Relaxed structures: Cmcm ZrSi(001) on Fm-3m Ag(111)

3 cells of ZrSi(001) on 8 of Ag(111), with [3-10] along [2-31]; the film is strained by +2.3% and +0.7% in the plane and −1.0% along its normal. The learned potential PET-MAD placed the film on the substrate, for up to three pairs of terminations. DFT then relaxed up to 6 Å on each side of the interface, with the rest of the substrate held and the rest of the film rigid, and the same atoms of each slab alone.

The interface (40 Ag, 21 Si and 21 Zr atoms), relaxed in r2SCAN+rVV10:
82
Lattice="-1.4434 7.5003 0 -7.2172 -2.5001 0 0 0 36" pbc="T T F"
Ag -7.216 -0.834 6.55
Ag -4.329 -0.834 6.55
Ag -5.772 1.666 6.55
Ag -2.886 1.666 6.55
Ag -7.216 4.166 6.55
Ag -4.329 4.166 6.55
Ag -1.442 4.166 6.55
Ag -2.886 6.666 6.55
Ag -5.773 -0.004 8.909
Ag -2.886 -0.004 8.909
Ag -7.216 2.496 8.909
Ag -4.329 2.496 8.909
Ag -1.442 2.496 8.909
Ag -5.773 4.996 8.909
Ag -2.886 4.996 8.909
Ag -1.442 7.497 8.909
Ag -5.774 -1.667 11.259
Ag -7.217 0.833 11.259
Ag -4.33 0.833 11.259
Ag -1.443 0.833 11.259
Ag -5.774 3.333 11.259
Ag -2.887 3.333 11.259
Ag -4.33 5.834 11.259
Ag -1.443 5.834 11.259
Ag -7.24 -0.825 13.486
Ag -4.279 -0.89 13.594
Ag -2.901 1.639 13.599
Ag -5.776 1.655 13.556
Ag -7.156 4.16 13.608
Ag -1.442 4.183 13.592
Ag -2.874 6.664 13.582
Ag -4.316 4.149 13.698
Ag -5.787 -0.092 15.748
Ag -7.166 -2.427 15.793
Ag -1.499 2.528 15.888
Ag -2.881 -0.004 16.044
Ag -4.387 2.382 15.972
Ag -7.236 2.481 15.989
Ag -2.837 5.067 15.993
Ag -5.753 4.935 16.631
Si -0.463 1.816 18.158
Si -5.772 2.674 18.206
Si -3.849 6.013 18.219
Zr -4.876 -0.022 18.397
Zr -2.938 3.264 18.379
Zr -8.28 4.064 18.392
Si -6.406 -1.414 20.113
Zr -2.075 0.531 20.118
Zr -7.36 1.368 20.115
Si -4.463 1.943 20.144
Zr -5.452 4.709 20.109
Si -2.561 5.237 20.15
Zr -4.877 -0.07 21.986
Si -0.547 1.877 21.986
Si -5.84 2.717 21.99
Zr -2.947 3.26 22.009
Zr -8.245 4.095 21.989
Si -3.921 6.041 21.992
Si -6.407 -1.414 23.837
Zr -2.085 0.544 23.836
Zr -7.377 1.378 23.836
Si -4.482 1.92 23.837
Zr -5.453 4.711 23.836
Si -2.558 5.253 23.837
Zr -4.864 -0.078 25.672
Si -0.551 1.878 25.68
Si -5.844 2.711 25.68
Zr -2.939 3.256 25.672
Zr -8.232 4.089 25.672
Si -3.919 6.045 25.68
Si -6.407 -1.409 27.517
Si -4.482 1.924 27.517
Si -2.558 5.258 27.517
Zr -2.078 0.535 27.565
Zr -7.371 1.368 27.565
Zr -5.446 4.702 27.565
Zr -4.878 -0.071 29.246
Zr -2.953 3.262 29.246
Zr -8.245 4.096 29.246
Si -0.402 1.788 29.453
Si -5.694 2.621 29.453
Si -3.77 5.955 29.453

The strained slab of Cmcm ZrSi(001) alone (21 Si and 21 Zr atoms), relaxed in r2SCAN+rVV10:
42
Lattice="-1.4434 7.5003 0 -7.2172 -2.5001 0 0 0 25.6" pbc="T T F"
Si -0.448 1.807 7.163
Si -5.741 2.641 7.163
Si -3.816 5.974 7.163
Zr -4.916 -0.058 7.39
Zr -2.991 3.276 7.39
Zr -8.284 4.109 7.39
Si -6.431 -1.406 9.107
Zr -2.093 0.535 9.072
Zr -7.386 1.369 9.072
Si -4.506 1.928 9.107
Zr -5.461 4.702 9.072
Si -2.582 5.261 9.107
Zr -4.897 -0.07 10.958
Si -0.575 1.883 10.957
Si -5.868 2.716 10.957
Zr -2.972 3.264 10.958
Zr -8.265 4.097 10.958
Si -3.943 6.05 10.957
Si -6.429 -1.411 12.801
Zr -2.107 0.547 12.8
Zr -7.4 1.38 12.8
Si -4.505 1.923 12.801
Zr -5.475 4.714 12.8
Si -2.58 5.256 12.801
Zr -4.886 -0.075 14.636
Si -0.573 1.88 14.644
Si -5.866 2.714 14.644
Zr -2.961 3.258 14.636
Zr -8.254 4.091 14.636
Si -3.941 6.047 14.644
Si -6.429 -1.407 16.481
Zr -2.1 0.537 16.53
Zr -7.393 1.371 16.53
Si -4.504 1.927 16.481
Zr -5.469 4.704 16.53
Si -2.58 5.26 16.481
Zr -4.9 -0.069 18.21
Zr -2.975 3.265 18.21
Zr -8.268 4.098 18.21
Si -0.424 1.79 18.417
Si -5.716 2.624 18.417
Si -3.792 5.957 18.417
